Relaxed structures: Fm-3m Ba2MgWO6(110) on Fm-3m SrF2(110)

1 cell of Ba2MgWO6(110) on 2 of SrF2(110), with [1-10] along [001]; the film is strained by +1.1% and +1.1% in the plane and −0.4% along its normal. The learned potential PET-MAD placed the film on the substrate, for up to three pairs of terminations. DFT then relaxed up to 6 Å on each side of the interface, with the rest of the substrate held and the rest of the film rigid, and the same atoms of each slab alone.

The interface (14 Ba, 36 F, 7 Mg, 42 O, 18 Sr and 7 W atoms), relaxed in r2SCAN+rVV10:
124
Lattice="0 5.7739 0 -8.1655 0 0 0 0 51.2" pbc="T T F"
F -6.123 1.354 6.64
F -2.04 1.354 6.64
F -6.123 4.419 6.632
F -2.04 4.419 6.632
Sr -4.083 0 6.768
Sr 0 0 6.768
Sr -6.125 2.887 8.591
Sr -2.042 2.887 8.591
F -8.165 1.447 8.68
F -4.082 1.447 8.68
F -4.082 4.326 8.678
F 0.001 4.326 8.678
Sr -4.083 0 10.716
Sr -0.001 0 10.716
F -6.124 1.446 10.682
F -2.041 1.446 10.682
F -6.123 4.326 10.681
F -2.041 4.326 10.681
F -4.083 1.444 12.737
F 0 1.444 12.737
Sr -6.124 2.887 12.737
Sr -2.041 2.887 12.737
F -4.083 4.33 12.737
F 0 4.33 12.737
Sr -4.083 0 14.779
Sr 0 0 14.779
F -6.124 1.444 14.779
F -2.041 1.444 14.779
F -6.124 4.33 14.779
F -2.041 4.33 14.779
F -4.083 1.444 16.82
F 0 1.444 16.82
Sr -6.124 2.887 16.82
Sr -2.041 2.887 16.82
F -4.083 4.33 16.82
F 0 4.33 16.82
F -6.126 1.459 18.826
F -2.039 4.32 18.835
F -6.114 4.359 18.839
Sr -4.069 0 18.878
F -2.03 1.426 18.907
Sr -0.003 5.768 18.853
Sr -6.1 2.961 20.813
F -3.997 4.223 20.826
F -0.06 4.26 20.802
F -7.972 1.389 21.003
F -4.266 1.353 21.001
Sr -2.035 2.779 20.971
F -2.045 1.151 22.695
F -6.182 4.487 22.697
Sr -0.094 5.642 22.883
Sr -3.929 5.466 22.996
F -1.848 4.066 23.069
O -4.335 1.083 24.929
F -0.024 1.121 24.935
O -4.235 4.144 25.009
Ba -2.297 2.613 26.005
Ba -6.162 2.635 26.255
W -4.252 5.524 26.259
O -2.276 5.571 26.268
O -6.204 5.482 26.374
Mg -0.152 5.654 26.503
O -4.229 1.2 27.615
O -0.186 3.993 27.611
O -4.201 4.193 27.678
O -0.154 1.317 27.786
O -6.39 2.729 29.074
Mg -4.215 2.703 29.088
O -2.081 2.709 29.117
W -0.167 2.719 29.092
Ba -6.244 5.593 29.125
Ba -2.229 5.593 29.094
O -0.148 4.134 30.402
O -0.137 1.383 30.477
O -4.225 1.203 30.585
O -4.236 4.238 30.582
Ba -6.268 2.719 31.948
Ba -2.192 2.721 31.949
O -6.162 5.594 31.948
W -4.23 5.607 31.947
O -2.296 5.618 31.946
Mg -0.147 5.607 31.948
O -4.22 1.2 33.313
O -4.239 4.238 33.312
O -0.153 1.351 33.425
O -0.143 4.09 33.427
O -6.379 2.731 34.789
Mg -4.23 2.72 34.791
O -2.08 2.707 34.791
W -0.147 2.72 34.79
Ba -6.275 5.608 34.791
Ba -2.186 5.606 34.791
O -0.156 1.351 36.155
O -0.137 4.087 36.156
O -4.225 1.203 36.27
O -4.236 4.238 36.268
Ba -6.268 2.719 37.633
Ba -2.192 2.721 37.634
O -6.162 5.594 37.633
W -4.23 5.607 37.633
O -2.296 5.618 37.631
Mg -0.147 5.607 37.633
O -4.22 1.2 38.998
O -4.239 4.238 38.998
O -0.153 1.351 39.111
O -0.143 4.09 39.113
W -0.147 2.721 40.45
O -6.385 2.713 40.463
Mg -4.229 2.72 40.482
O -2.073 2.724 40.464
Ba -6.184 5.607 40.503
Ba -2.274 5.607 40.502
O -4.229 1.213 41.927
O -0.151 1.4 41.881
O -0.144 4.036 41.883
O -4.231 4.225 41.923
Mg -0.145 5.606 42.999
Ba -6.067 2.72 43.297
Ba -2.389 2.717 43.298
O -6.243 5.607 43.318
O -2.214 5.601 43.314
W -4.228 5.605 43.471
O -4.228 1.242 44.576
O -4.23 4.19 44.572

The strained slab of Fm-3m Ba2MgWO6(110) alone (14 Ba, 7 Mg, 42 O and 7 W atoms), relaxed in r2SCAN+rVV10:
70
Lattice="0 5.7739 0 -8.1655 0 0 0 0 33.6" pbc="T T F"
O -4.211 1.248 7.004
O -4.211 4.204 7.004
W -4.21 5.613 8.105
Ba -6.063 2.727 8.297
Ba -2.359 2.727 8.297
O -6.224 5.614 8.269
O -2.197 5.613 8.269
Mg -0.128 5.614 8.582
O -4.211 1.225 9.663
O -0.13 1.411 9.689
O -0.128 4.043 9.69
O -4.21 4.229 9.662
O -6.366 2.727 11.118
Mg -4.211 2.727 11.102
O -2.056 2.728 11.118
W -0.128 2.727 11.128
Ba -6.161 5.614 11.078
Ba -2.261 5.615 11.078
O -0.126 1.347 12.444
O -0.129 4.107 12.445
O -4.207 1.211 12.598
O -4.217 4.246 12.596
Ba -6.249 2.727 13.961
Ba -2.174 2.729 13.962
O -6.144 5.602 13.961
W -4.211 5.615 13.96
O -2.277 5.626 13.959
Mg -0.129 5.615 13.961
O -4.201 1.208 15.326
O -4.22 4.246 15.325
O -0.134 1.359 15.439
O -0.124 4.098 15.441
O -6.36 2.739 16.802
Mg -4.211 2.728 16.804
O -2.061 2.715 16.804
W -0.128 2.728 16.803
Ba -6.256 5.616 16.805
Ba -2.167 5.614 16.804
O -0.137 1.359 18.168
O -0.118 4.095 18.169
O -4.207 1.211 18.284
O -4.217 4.246 18.281
Ba -6.249 2.727 19.647
Ba -2.174 2.729 19.648
O -6.144 5.602 19.647
W -4.211 5.615 19.646
O -2.277 5.626 19.645
Mg -0.129 5.615 19.647
O -4.201 1.208 21.012
O -4.22 4.246 21.011
O -0.134 1.359 21.124
O -0.124 4.098 21.126
O -6.366 2.721 22.477
Mg -4.211 2.728 22.495
O -2.055 2.732 22.477
W -0.128 2.729 22.463
Ba -6.165 5.615 22.516
Ba -2.255 5.615 22.516
O -4.211 1.221 23.94
O -0.132 1.408 23.894
O -0.125 4.044 23.897
O -4.212 4.233 23.936
Mg -0.126 5.614 25.012
Ba -6.048 2.728 25.311
Ba -2.37 2.725 25.312
O -6.224 5.615 25.331
O -2.195 5.609 25.327
W -4.209 5.613 25.485
O -4.21 1.25 26.59
O -4.212 4.198 26.585
